Relaxed structures from a DFT study of the aqueous cleavage of the Si-O bond of SiF3-OSiH3 (a cluster model of SiO2) by OH⁻; 3 further explicit waters

They can include metastable forms and fragments. Learned potentials proposed many of the starting structures.

The reactants' complex (3 F, 10 H, 5 O and 2 Si atoms, charge -1, singlet), relaxed in B3LYP-D4 in a continuum of water:
20
pbc="F F F"
F 0.603 1.127 1.95
Si -0.395 -0.103 1.982
F -1.043 -0.101 3.432
F 0.481 -1.421 1.9
O -1.496 -0.046 0.868
Si -2.604 0.26 -0.329
O 1.328 -0.137 -1.155
O 0.14 2.186 -1.105
O 0.161 -2.47 -1.067
O 3.269 0.031 0.589
H -3 1.681 -0.253
H -3.768 -0.614 -0.065
H -2.005 -0.063 -1.637
H 1.802 -0.149 -1.999
H -0.381 2.24 -1.918
H 0.587 1.271 -1.14
H 0.615 -1.558 -1.085
H 0.24 -2.764 -0.148
H 2.502 -0.026 -0.079
H 2.964 0.657 1.26

The products' complex (3 F, 10 H, 5 O and 2 Si atoms, charge -1, singlet), relaxed in B3LYP-D4 in a continuum of water:
20
pbc="F F F"
F 2.362 2.756 -1.04
Si 1.251 1.541 -1.064
F 2.42 0.53 -1.822
F 0.128 2.57 -0.314
O -1.152 -0.016 1.331
Si -2.477 0.919 1.007
O 1.174 0.525 0.26
O -0.666 -2.668 0.734
O 1.981 -2.08 0.228
O 0.232 1.415 -2.382
H -3.634 0.204 1.597
H -2.367 2.262 1.629
H -2.695 1.078 -0.453
H 1.605 -0.361 0.171
H -0.948 -1.761 0.999
H 1.056 -2.394 0.387
H 2.216 -2.421 -0.649
H -0.264 0.261 0.95
H -0.811 -3.218 1.52
H 0.588 0.857 -3.088

An intermediate (3 F, 10 H, 5 O and 2 Si atoms, charge -1, singlet), relaxed in B3LYP-D4 in a continuum of water:
20
pbc="F F F"
F 0.31 -2.733 -1.371
Si -0.009 -1.046 -1.389
F -0.257 0.637 -1.493
F 0.304 -1.059 -3.008
O 1.282 -0.78 -0.345
Si 2.364 -1.827 0.342
O -3.14 0.786 -0.075
O -1.536 -1.329 -0.823
O 1.166 1.704 0.923
O -1.455 2.203 1.553
H 1.693 -2.82 1.214
H 3.264 -0.992 1.174
H 3.173 -2.526 -0.685
H -2.081 -0.53 -0.626
H 1.204 0.853 0.429
H -3.378 1.354 -0.823
H 1.714 1.562 1.71
H -0.504 2.039 1.33
H -1.57 3.162 1.476
H -2.544 1.342 0.487

An intermediate (3 F, 10 H, 5 O and 2 Si atoms, charge -1, singlet), relaxed in B3LYP-D4 in a continuum of water:
20
pbc="F F F"
F -2.493 0.448 1.607
Si -0.831 0.455 1.303
F -0.78 2.17 1.258
F -0.475 0.543 2.972
O -0.992 0.378 -0.41
Si -1.029 1.507 -1.579
O -0.62 -1.268 1.34
O 0.385 -2.672 -0.672
O 1.164 0.613 1.069
O 2.077 -0.604 -1.099
H 0.198 2.347 -1.611
H -1.132 0.809 -2.888
H -2.201 2.418 -1.464
H -0.401 -1.597 2.222
H 1.515 -1.422 -1.051
H -0.044 -2.171 0.081
H -0.305 -2.759 -1.347
H 1.44 1.543 1.033
H 1.533 0.178 0.24
H 2.99 -0.914 -1.003

An intermediate (3 F, 10 H, 5 O and 2 Si atoms, charge -1, singlet), relaxed in B3LYP-D4 in a continuum of water:
20
pbc="F F F"
F -0.9 -1.246 1.478
Si -0.309 0.337 1.55
F 0.942 -0.201 2.586
F -1.276 0.746 2.878
O 0.909 -0.253 0.054
Si 2.059 0.763 -0.625
O 0.031 -2.139 -1.503
O 0.464 1.88 1.376
O -1.498 0.78 0.355
O -2.369 -0.928 -1.479
H 2.743 -0.073 -1.644
H 3.042 1.177 0.394
H 1.454 1.927 -1.308
H -0.045 -3.006 -1.075
H -0.901 -1.796 -1.578
H -1.403 1.697 0.066
H 0.59 -1.039 -0.505
H 1.108 2.049 2.076
H -2.572 -0.43 -2.285
H -2.069 -0.243 -0.811
